Relaxed surfaces of YMoO3 (Pnma)

Miller indices refer to the conventional cell with roughly a = 5.8 Å, b = 7.8 Å, c = 5.4 Å. A slab's termination, or an adsorbate's site, needn't be the most stable one. Unless it was free, the lattice is the bulk crystal's, which may come from another functional.

A (121) slab (16 Mo, 48 O and 16 Y atoms), relaxed in r2SCAN:
80
Lattice="7.9223 0 0 -0.6186 11.0736 0 0 0 25.9668" pbc="T T F"
O 6.908 9.497 7.711
O 3.958 1.881 7.968
O -0.053 3.436 7.968
O 4.127 7.301 8.041
O 2.074 5.272 8.244
Y 2.08 2.901 8.611
Y 5.924 2.829 8.737
Mo 0.158 5.3 8.789
Mo -0.31 10.889 8.78
Mo 4.288 0.093 8.877
O 1.73 10.324 8.939
O 6.303 0.656 9.02
Mo 3.946 5.536 8.956
Y 5.976 8.068 8.971
Y 2.294 8.172 9.088
O 5.986 5.313 9.236
O 0.245 7.348 9.52
O 4.339 9.37 9.919
O 1.096 1.515 10.03
O 3.523 3.782 10.109
O 3.107 6.563 10.496
O 0.545 4.487 10.592
O -0.537 9.985 10.606
O 4.066 0.731 10.781
O 6.236 2.757 10.939
Y 2.052 0.007 11.407
Y 6.185 0.101 11.359
O 5.958 7.425 11.404
Mo 0.011 8.127 11.504
Mo 0.309 2.652 11.608
Y 6.451 5.219 11.602
Mo 4.006 8.141 11.607
O 2.006 8.826 11.577
Mo 4.264 2.657 11.66
Y 2.352 5.079 11.938
O 2.276 2.623 12.34
O 4.515 4.554 12.536
O 0.589 6.444 12.592
O -0.049 0.904 12.671
O 4.774 9.667 12.795
O 7.419 3.837 13.172
O 4.938 1.527 13.296
O 3.682 7.06 13.374
O -0.244 8.951 13.431
O 1.994 10.882 13.627
Y 1.919 8.425 14.028
Mo 0.006 10.848 14.307
O 2.265 4.678 14.39
Mo 0.264 5.363 14.36
Y 5.742 8.286 14.365
Mo 3.962 10.852 14.359
Mo 4.259 5.378 14.463
Y 6.627 2.33 14.608
Y 2.837 2.424 14.559
O 6.235 6.079 14.563
O 5.957 10.748 15.028
O 0.823 1.7 15.186
O 4.808 3.52 15.361
O 3.725 9.018 15.374
O 1.164 6.942 15.471
O 3.793 0.916 15.937
O 0.748 9.722 15.857
O -0.068 4.134 16.048
O 4.025 6.157 16.447
O 6.207 8.191 16.73
O 6.508 1.775 16.947
Y 1.976 5.333 16.879
O 2.54 3.18 17.028
Y 6.217 5.437 16.996
Mo 0.325 7.968 17.011
Mo 0.601 2.338 17.09
Mo 4.581 2.615 17.186
Mo 4.113 8.204 17.178
Y 6.269 10.675 17.23
Y 2.191 10.603 17.356
O 2.197 8.233 17.723
O 0.144 6.203 17.925
O 0.931 0.55 17.999
O 4.323 10.068 17.999
O 5.285 4.007 18.256

A (100) slab (8 Mo, 24 O and 8 Y atoms), relaxed in r2SCAN:
40
Lattice="5.3787 0 0 0 7.7617 0 0 0 26.2708" pbc="T T F"
O 0.785 4.055 7.906
O 0.785 7.589 7.906
O 3.126 5.822 8.377
Y 5.339 1.94 8.509
Mo 2.528 3.92 8.821
Mo 2.527 7.723 8.821
Y 5.23 5.822 8.911
O 1.956 1.941 9.248
O 4.34 0.509 9.944
O 4.34 3.37 9.944
O 1.909 4.247 10.682
O 1.908 7.393 10.681
O 4.775 5.821 11.175
Y 2.916 1.94 11.309
Mo 0.086 3.89 11.655
Mo 0.086 7.751 11.655
O 0.792 1.94 12.05
Y 2.712 5.82 12.116
O 3.817 0.484 12.858
O 3.817 3.396 12.858
O 1.128 4.365 13.412
O 1.128 7.277 13.413
Y 0.022 1.939 14.155
O 3.481 5.821 14.221
Mo 2.775 0.009 14.616
Mo 2.776 3.871 14.616
Y 0.226 5.821 14.961
O 2.086 1.94 15.096
O 4.599 0.366 15.589
O 4.598 3.513 15.59
O 1.65 4.39 16.327
O 1.65 7.251 16.327
O 4.645 5.822 17.023
Mo 5.217 0.039 17.449
Y 2.541 1.941 17.36
Mo 5.217 3.842 17.45
Y 2.65 5.821 17.762
O 0.437 1.941 17.894
O 3.475 0.174 18.365
O 3.474 3.708 18.365

A (010) slab (8 Mo, 24 O and 8 Y atoms, net moment 1.6 μB), relaxed in r2SCAN with the first 14 atoms held:
40
Lattice="5.3787 0 0 0 5.8165 0 0 0 29.3739" pbc="T T F"
Mo 0 0 12.022
Mo 2.689 2.908 12.022
O 0.986 1.785 12.513
O 1.704 4.693 12.513
Y 2.569 0.42 13.962
O 3.423 2.54 13.962
Y 0.12 3.328 13.962
O 4.645 5.448 13.962
O 0.986 1.785 15.412
O 1.704 4.693 15.412
Mo 0 0 15.903
Mo 2.689 2.908 15.903
O 3.675 1.123 16.394
O 4.393 4.031 16.394
O 1.109 1.693 7.848
O 1.658 4.566 7.873
Mo 2.527 2.872 8.192
Mo 0.104 5.773 8.21
O 3.803 1.269 8.666
O 4.259 4.101 8.685
Y 5.225 2.536 10.011
Y 2.843 5.445 9.971
O 0.708 0.371 10.096
O 1.984 3.28 10.103
O 3.664 1.115 11.547
O 4.406 4.021 11.565
Y 5.265 2.471 17.788
Y 2.81 5.381 17.8
O 0.753 0.371 17.853
O 1.951 3.274 17.862
O 3.666 1.061 19.314
O 4.44 3.957 19.332
Mo 2.69 2.873 19.803
Mo 0.029 5.787 19.798
O 1.016 1.73 20.378
O 1.713 4.65 20.353
Y 2.752 0.417 21.603
Y 5.34 3.339 21.583
O 3.404 2.478 21.735
O 4.7 5.402 21.73

A (001) slab (8 Mo, 24 O and 8 Y atoms), relaxed in r2SCAN:
40
Lattice="5.8165 0 0 0 7.7617 0 0 0 25.3392" pbc="T T F"
O 4.943 0.242 7.848
O 4.943 3.638 7.847
O 3.479 5.821 8.196
Y 5.694 5.821 8.416
Y 0.328 1.941 8.63
Mo 3.14 3.9 8.65
Mo 3.14 7.742 8.651
O 2.547 1.94 9.199
O 1.165 4.39 9.647
O 1.165 7.251 9.649
O 3.769 4.166 10.518
O 3.769 7.475 10.52
O 5.393 1.94 10.647
Y 2.357 5.82 11.175
Mo 5.712 3.898 11.32
Mo 5.712 7.744 11.32
Y 3.193 1.94 11.423
O 0.247 5.821 12.062
O 1.637 0.511 12.353
O 1.638 3.371 12.351
O 4.546 0.509 12.988
O 4.545 3.37 12.986
O 3.155 5.822 13.278
Y 0.285 1.941 13.916
Mo 2.804 3.899 14.019
Mo 2.804 7.745 14.02
Y 5.265 5.822 14.165
O 2.485 1.941 14.692
O 0.861 4.167 14.82
O 0.861 7.476 14.821
O 4.074 4.391 15.691
O 4.074 7.253 15.692
O 5.455 1.941 16.14
Y 3.237 1.94 16.71
Mo 0.231 3.901 16.688
Mo 0.232 7.743 16.69
Y 2.786 5.821 16.923
O 0.57 5.821 17.143
O 2.035 0.242 17.492
O 2.035 3.639 17.491
